Relaxed structures from a DFT study of C on Si's site near the interface of SiO2 on the polar faces of 4H-SiC

They can include metastable forms and reference structures, such as a clean host or a free molecule. Learned potentials proposed many of the starting structures, and made any amorphous part.

A periodic cell (C183H16O126Si239, charge -2), relaxed in HSE06:
564
Lattice="10.6704 11.089 0 -11.524 11.089 0 -0.8096 0.6209 25.9901" pbc="T T T"
C 4.059 4.633 0.512
C 3.641 15.714 0.509
C 3.166 7.625 0.634
C 4.517 12.709 0.637
C 0.968 5.298 0.732
C -4.94 6.861 0.722
C 6.155 6.861 0.71
C -7.921 7.622 0.655
C -2.825 9.031 0.719
C 8.272 9.034 0.702
C -3.558 12.136 0.746
C 7.534 12.137 0.738
C -6.586 12.721 0.657
C 0.546 16.387 0.735
C 1.886 2.379 0.769
C -1.088 3.052 0.797
C -1.914 6.066 0.817
C 0.179 8.288 0.816
C -5.791 9.815 0.797
C 5.307 9.813 0.781
C -8.777 10.559 0.772
C 2.317 10.561 0.768
C -0.673 11.201 0.783
C 10.425 11.203 0.777
C 1.461 13.469 0.772
C -1.508 14.141 0.807
C -4.491 14.978 0.789
C 6.605 14.978 0.795
C -2.338 17.157 0.813
C -0.242 19.378 0.816
Si 2.749 5.852 1.178
Si -7.897 13.985 1.241
Si 3.207 13.976 1.233
Si 2.329 16.935 1.182
Si 4.875 8.085 1.336
Si -4.063 10.327 1.287
Si 7.033 10.327 1.275
Si -5.789 16.218 1.301
Si 5.309 16.215 1.31
Si 0.604 3.577 1.394
Si -2.362 4.319 1.404
Si -0.228 6.583 1.448
Si -3.243 7.321 1.365
Si -6.218 8.085 1.354
Si 1.893 8.819 1.351
Si -1.117 9.499 1.392
Si -7.063 11.043 1.375
Si 4.036 11.04 1.363
Si -10.066 11.749 1.392
Si 1.033 11.75 1.394
Si -4.926 13.264 1.364
Si 6.168 13.261 1.361
Si 0.183 14.668 1.401
Si -2.786 15.41 1.401
Si -0.652 17.673 1.446
Si -3.671 18.413 1.351
Si 1.47 19.906 1.359
Si -1.544 20.589 1.383
Si -1.89 12.455 1.514
Si 9.204 12.454 1.506
C 2.744 5.841 3.126
C 2.322 16.928 3.132
C -3.225 7.318 3.245
C -6.222 8.072 3.233
C 4.872 8.072 3.215
C 1.899 8.805 3.235
C -4.067 10.312 3.203
C 7.03 10.313 3.19
C 4.031 11.035 3.24
C -4.933 13.239 3.245
C 6.162 13.24 3.243
C -7.908 13.984 3.165
C 3.192 13.984 3.163
C -5.801 16.199 3.197
C 5.296 16.2 3.207
C -3.651 18.408 3.232
C 1.475 19.893 3.243
C 0.613 3.606 3.269
C -2.366 4.356 3.273
C -0.227 6.57 3.297
C -1.103 9.52 3.269
C -7.066 11.035 3.251
C -10.06 11.755 3.268
C 1.037 11.757 3.269
C -1.925 12.476 3.344
C 9.17 12.476 3.337
C 0.19 14.697 3.275
C -2.791 15.446 3.27
C -0.651 17.66 3.296
C -1.528 20.609 3.262
Si 2.335 4.124 3.825
Si 4.442 6.341 3.823
Si -4.509 8.571 3.848
Si 6.587 8.572 3.833
Si -6.221 14.474 3.847
Si 1.912 15.212 3.829
Si 4.016 17.428 3.836
Si 0.204 1.893 3.929
Si -0.657 4.842 3.901
Si -3.665 5.593 3.865
Si 1.492 7.071 3.856
Si -1.52 7.803 3.899
Si -7.496 9.306 3.878
Si 3.601 9.307 3.865
Si 0.613 10.026 3.887
Si 8.72 10.749 3.902
Si -2.376 10.751 3.91
Si -5.358 11.517 3.872
Si 5.739 11.517 3.864
Si -8.345 12.266 3.865
Si 2.754 12.267 3.86
Si -0.22 12.985 3.932
Si -3.23 13.723 3.899
Si 7.865 13.72 3.898
Si 4.877 14.474 3.851
Si -1.083 15.933 3.901
Si -4.092 16.685 3.856
Si 1.067 18.159 3.861
Si -1.947 18.893 3.892
Si 0.186 21.114 3.888
C 2.334 4.122 5.731
C 4.443 6.342 5.719
C 1.485 7.073 5.745
C -4.516 8.564 5.743
C 6.581 8.566 5.724
C 5.734 11.506 5.749
C -6.222 14.466 5.74
C 4.876 14.469 5.747
C 1.908 15.215 5.738
C -4.092 16.685 5.74
C 4.016 17.431 5.736
C 0.192 1.895 5.799
C -0.663 4.848 5.774
C -3.664 5.594 5.753
C -1.521 7.807 5.776
C -7.499 9.303 5.768
C 3.597 9.306 5.751
C 0.612 10.031 5.775
C -2.382 10.755 5.786
C 8.716 10.753 5.777
C -5.363 11.504 5.759
C -8.35 12.259 5.763
C 2.747 12.265 5.756
C -0.235 12.989 5.802
C -3.237 13.722 5.774
C 7.861 13.719 5.774
C -1.09 15.94 5.775
C 1.059 18.162 5.753
C -1.947 18.897 5.768
C 0.187 21.117 5.777
Si 0.631 3.626 6.388
Si -2.378 4.357 6.381
Si 2.754 5.842 6.381
Si -0.223 6.577 6.377
Si -3.241 7.326 6.371
Si -6.222 8.065 6.381
Si 4.875 8.067 6.363
Si 1.899 8.799 6.389
Si -1.094 9.532 6.406
Si -4.091 10.277 6.404
Si 7.006 10.276 6.394
Si -7.07 11.025 6.399
Si 4.026 11.027 6.386
Si -10.053 11.755 6.412
Si 1.046 11.759 6.408
Si -1.954 12.487 6.394
Si 9.142 12.48 6.394
Si -4.949 13.226 6.381
Si 6.149 13.223 6.383
Si -7.921 13.98 6.39
Si 3.176 13.982 6.393
Si 0.204 14.721 6.392
Si -2.807 15.453 6.377
Si -5.805 16.198 6.354
Si 5.292 16.198 6.369
Si 2.324 16.932 6.395
Si -0.653 17.67 6.38
Si -3.669 18.418 6.359
Si 1.47 19.886 6.4
Si -1.522 20.62 6.402
C -0.221 6.581 8.247
C -3.246 7.332 8.241
C 4.872 8.066 8.242
C -2.806 15.451 8.247
C -5.812 16.196 8.225
C 5.286 16.2 8.247
C -3.676 18.426 8.222
C 0.632 3.626 8.261
C -2.377 4.354 8.253
C 2.747 5.839 8.268
C -6.224 8.063 8.271
C 1.895 8.8 8.268
C -1.096 9.537 8.284
C -4.094 10.279 8.29
C 7.002 10.28 8.271
C -7.075 11.019 8.29
C 4.019 11.026 8.27
C -10.058 11.757 8.298
C 1.04 11.764 8.291
C -1.959 12.485 8.261
C 9.137 12.475 8.26
C -4.956 13.214 8.257
C 6.142 13.213 8.258
C -7.924 13.972 8.282
C 3.172 13.978 8.286
C 0.203 14.724 8.267
C 2.315 16.933 8.29
C -0.653 17.676 8.25
C 1.466 19.886 8.288
C -1.522 20.625 8.277
Si -1.943 6.112 8.83
Si -4.545 14.95 8.832
Si 6.552 14.942 8.84
Si -2.38 17.213 8.834
Si -1.07 3.097 8.86
Si 1.045 5.345 8.916
Si -4.945 6.83 8.895
Si 3.178 7.566 8.911
Si 0.192 8.301 8.903
Si -2.81 9.046 8.908
Si -5.801 9.783 8.929
Si 5.294 9.787 8.908
Si -8.779 10.522 8.926
Si 2.321 10.525 8.912
Si -0.675 11.27 8.912
Si -3.661 12.009 8.92
Si 7.433 11.998 8.93
Si -6.654 12.741 8.942
Si 4.442 12.741 8.94
Si -9.627 13.488 8.931
Si 1.468 13.496 8.932
Si -1.501 14.203 8.861
Si -7.503 15.698 8.912
Si 3.59 15.699 8.927
Si 0.603 16.444 8.932
Si -5.376 17.919 8.869
Si 2.747 18.656 8.929
Si -0.248 19.393 8.918
Si -3.239 20.139 8.899
Si -1.107 22.35 8.921
C -1.061 3.079 10.717
C -1.945 6.116 10.674
C -1.496 14.195 10.719
C -4.555 14.934 10.675
C 6.54 14.931 10.684
C -2.398 17.23 10.669
C -5.386 17.901 10.733
C 1.043 5.338 10.82
C -4.945 6.828 10.787
C -7.922 7.57 10.831
C 3.186 7.569 10.788
C 0.186 8.295 10.787
C -2.812 9.044 10.797
C -5.801 9.782 10.829
C 5.276 9.799 10.781
C -8.785 10.522 10.811
C 2.31 10.529 10.793
C -0.684 11.28 10.797
C -3.659 12.011 10.823
C 7.429 11.987 10.823
C -9.632 13.493 10.832
C 1.459 13.508 10.833
C -7.503 15.693 10.81
C 3.588 15.705 10.829
C 0.59 16.448 10.844
C -0.256 19.389 10.808
C -3.231 20.142 10.768
C -1.113 22.355 10.811
C -6.659 12.737 10.864
C 4.434 12.745 10.859
Si -2.379 4.345 11.093
Si -2.816 15.472 11.097
Si -5.342 5.087 11.39
Si 2.766 5.861 11.445
Si -0.263 6.559 11.397
Si -3.226 7.295 11.389
Si 1.906 8.791 11.404
Si -1.089 9.543 11.393
Si -4.088 10.28 11.439
Si -10.075 11.76 11.416
Si 1.033 11.767 11.406
Si 6.17 13.231 11.444
Si -4.932 13.257 11.444
Si -5.769 16.187 11.367
Si -0.745 17.667 11.427
Si -3.725 18.442 11.396
Si 1.445 19.888 11.433
Si -1.547 20.627 11.423
Si 0.587 3.617 11.462
Si -6.211 8.057 11.47
Si 4.944 8.077 11.451
Si 6.977 10.199 11.468
Si -7.09 10.998 11.484
Si 4.012 10.996 11.465
Si -1.953 12.524 11.457
Si 9.122 12.489 11.47
Si -7.939 13.992 11.496
Si 3.158 13.992 11.502
Si 0.151 14.721 11.474
Si 2.309 16.938 11.469
C -2.373 4.327 12.815
C -2.825 15.48 12.82
C 6.567 8.531 13.191
C -5.727 16.168 13.236
C -5.298 5.07 13.264
C 2.805 5.883 13.349
C -0.287 6.53 13.294
C -3.206 7.265 13.28
C 5.041 8.093 13.329
C 1.909 8.791 13.274
C -1.078 9.559 13.258
C 6.943 10.104 13.338
C -4.087 10.281 13.325
C -10.074 11.757 13.27
C 1.038 11.77 13.259
C -0.82 17.662 13.341
C -3.813 18.492 13.262
C 1.421 19.886 13.307
C -1.556 20.639 13.305
C 0.549 3.618 13.414
C -6.193 8.05 13.41
C -7.092 10.978 13.407
C 4.011 10.979 13.379
C -1.96 12.559 13.426
C 6.186 13.23 13.364
C -4.92 13.271 13.365
C 0.106 14.728 13.427
C 2.315 16.958 13.373
C 9.102 12.493 13.453
C -7.956 14.008 13.452
C 3.137 14.011 13.458
Si -0.918 4.788 13.841
Si -3.474 5.427 13.788
Si -1.504 7.812 13.836
Si -3.945 16.603 13.786
Si -2.764 2.861 13.87
Si -6.565 6.29 13.928
Si 4.611 6.358 13.897
Si 1.434 7.08 13.887
Si 0.638 10.038 13.87
Si -2.371 10.784 13.916
Si -3.202 14.006 13.87
Si -6.189 14.515 13.941
Si 4.914 14.476 13.948
Si -1.38 15.908 13.865
Si 0.922 18.173 13.912
Si -2.115 18.942 13.906
Si 0.146 21.128 13.898
Si 0.185 1.852 13.993
Si 2.251 4.21 14.032
Si -4.442 8.525 13.958
Si -7.564 9.21 14.038
Si 3.63 9.2 14
Si 8.626 10.69 13.992
Si 5.739 11.45 13.966
Si -5.364 11.528 13.959
Si -8.385 12.236 13.958
Si 2.732 12.227 13.95
Si -0.215 12.964 13.999
Si 1.797 15.287 14.05
C -2.396 4.403 15.127
C -2.856 15.505 15.136
H 1.262 7.154 15.334
H 0.795 18.24 15.365
O 4.853 6.17 15.52
O -1.564 7.944 15.465
O -10.443 10.208 15.541
O 0.675 10.201 15.513
O -2.365 10.521 15.545
O -2.302 19.028 15.519
O -6.304 6.153 15.554
O -4.106 8.568 15.587
O 3.363 8.957 15.608
O 8.624 10.472 15.623
O -5.451 11.56 15.577
O 5.601 11.622 15.569
O -8.585 12.113 15.589
O 2.526 12.114 15.577
O -6.002 14.716 15.567
O 5.079 14.714 15.573
O 0.413 1.648 15.652
O 2.016 4.482 15.651
O -7.776 8.933 15.659
O 0.001 12.725 15.656
O 1.565 15.574 15.671
Si -2.606 9.012 16.109
H -2.416 4.447 16.211
Si -10.007 11.629 16.219
Si 1.116 11.611 16.212
H -2.874 15.532 16.221
Si -3.12 20.132 16.418
Si -6.292 16.018 16.488
Si 4.761 15.985 16.515
O 6.876 8.704 16.713
H -0.704 1.757 17.032
O 2.516 6.757 17.036
Si 2.455 5.154 17.069
Si -8.018 8.248 17.124
Si 3.196 8.245 17.076
Si -5.285 11.864 17.139
Si 5.823 11.996 17.113
H -1.102 12.806 17.091
Si 1.979 16.22 17.105
O 2.025 17.838 17.105
O -4.048 12.876 17.335
O 7.047 13.056 17.261
O -7.595 15.666 17.38
O 3.459 15.661 17.412
O -4.818 5.246 17.65
O -5.193 16.349 17.618
O 4.652 8.164 17.699
O -2.324 8.971 17.673
O -6.609 12.581 17.749
O 4.488 12.746 17.682
O -6.559 8.21 17.81
O -5.018 10.423 17.845
O -9.865 11.498 17.82
O 1.261 11.461 17.808
O -2.333 20.077 17.847
O -1.066 1.578 17.909
O 6.163 10.682 17.928
O 2.14 9.064 18
O -1.487 12.594 17.952
O -9.009 9.101 18.078
Si 5.945 9.052 18.226
O 1.565 4.624 18.316
Si 8.21 13.308 18.347
O 1.097 15.664 18.341
Si -2.879 13.243 18.389
O -2.3 3.836 18.51
O -2.732 14.857 18.515
Si -5.495 9.089 18.631
O -2.102 6.518 18.723
O -2.425 17.551 18.715
Si -2.674 8.02 18.924
Si -9.585 10.342 18.945
Si 1.588 10.277 18.907
O -4.286 8.092 19.024
Si -2.912 19.088 18.996
Si -6.93 13.348 19.145
O -4.501 19.245 19.128
Si 4.163 13.329 19.153
Si -5.587 16.167 19.215
Si -5.203 5.061 19.255
O -8.495 13.718 19.288
O 2.591 13.685 19.325
O -6.015 14.621 19.42
Si -2.364 5.11 19.493
O 5.03 14.628 19.518
Si -2.757 16.168 19.474
Si 1.926 3.746 19.637
H -6.223 6.008 19.698
O 5.065 9.514 19.687
O 0.182 10.001 19.675
O 7.793 12.611 19.749
Si 1.485 14.79 19.666
H -6.618 17.091 19.674
O -0.274 21.164 19.749
O -3.319 12.557 19.791
O -6.166 9.589 19.999
O -3.847 5.265 20.119
O 2.669 10.587 20.075
O -8.511 10.7 20.126
O -4.24 16.329 20.096
O 0.561 3.051 20.162
O -2.009 8.644 20.239
O 4.631 12.209 20.196
O 0.133 14.085 20.213
O -6.501 12.294 20.287
O -2.249 19.549 20.395
Si 4.282 10.64 20.45
O -1.298 4.873 20.679
Si -6.979 10.804 20.656
O -1.705 15.929 20.674
Si -0.935 9.708 20.796
O 2.468 4.682 20.876
O 2.019 15.763 20.879
Si -1.349 20.778 20.886
Si 8.279 12.259 21.24
Si -0.482 3.607 21.279
O -1.778 10.999 21.294
O 9.245 10.953 21.29
Si -2.804 12.253 21.282
Si -0.909 14.681 21.31
O -1.489 2.441 21.72
O 1.062 6.701 21.769
O -1.951 13.547 21.762
O 0.654 17.799 21.797
O 4.693 10.562 22.047
O -0.227 9.017 22.081
Si 1.677 5.254 22.172
O -6.548 10.711 22.217
O -4.124 12.012 22.219
O 6.967 12.065 22.189
Si 1.248 16.338 22.184
O -0.565 20.173 22.183
O 0.448 4.213 22.483
O 0.015 15.305 22.509
Si 0.205 7.638 22.767
Si -0.201 18.738 22.8
Si 5.65 11.483 22.967
Si -5.44 11.545 23.067
O -1.117 6.796 23.228
O -1.532 17.897 23.235
O 2.545 5.51 23.515
O 2.143 16.555 23.516
O 4.733 12.565 23.743
O -6.265 12.682 23.841
O -2.269 4.467 24.125
O 1.15 7.925 24.056
O -2.685 15.554 24.13
O 0.743 18.955 24.106
O -7.412 14.79 24.243
O 3.77 14.774 24.246
O -1.361 2.033 24.341
O -6.002 5.997 24.332
O -7.152 8.189 24.3
O 3.936 8.188 24.288
O -4.418 8.254 24.312
O -4.926 10.661 24.308
O 6.191 10.664 24.253
O -6.444 17.083 24.33
O -4.846 19.337 24.307
O -8.732 10.098 24.352
O 2.389 10.128 24.35
O -2.384 10.381 24.365
O -0.001 11.248 24.354
O -11.091 11.282 24.354
O -8.866 12.652 24.377
O 2.187 12.692 24.388
O -1.756 13.126 24.35
O -2.794 21.459 24.363
Si -1.505 5.879 24.491
Si -1.923 16.97 24.49
Si 3.286 16.24 24.617
Si -7.841 16.266 24.618
Si 3.676 13.261 24.723
Si -5.772 7.517 24.848
Si 5.319 7.518 24.834
Si -8.647 8.553 24.801
Si 2.443 8.572 24.775
Si 7.316 9.684 24.833
Si -7.424 13.292 24.76
Si -3.781 9.681 24.856
Si -9.592 11.319 24.92
Si 1.501 11.332 24.916
Si -1.462 11.631 24.913
Si 9.632 11.635 24.906
Si -2.317 3.127 25.064
Si -2.719 14.216 25.074
O -0.1 5.665 25.312
O -0.524 16.739 25.318
O -2.542 6.763 25.376
O -4.067 13.234 25.362
O 6.989 13.254 25.352
O -2.961 17.854 25.373
H 0.992 3.007 25.665
H -0.653 8.864 25.712
H -6.63 10.443 25.695
H 4.472 10.449 25.678
H 0.563 14.098 25.669
H -5.269 15.585 25.685
H 5.824 15.589 25.692
H -1.069 19.953 25.712
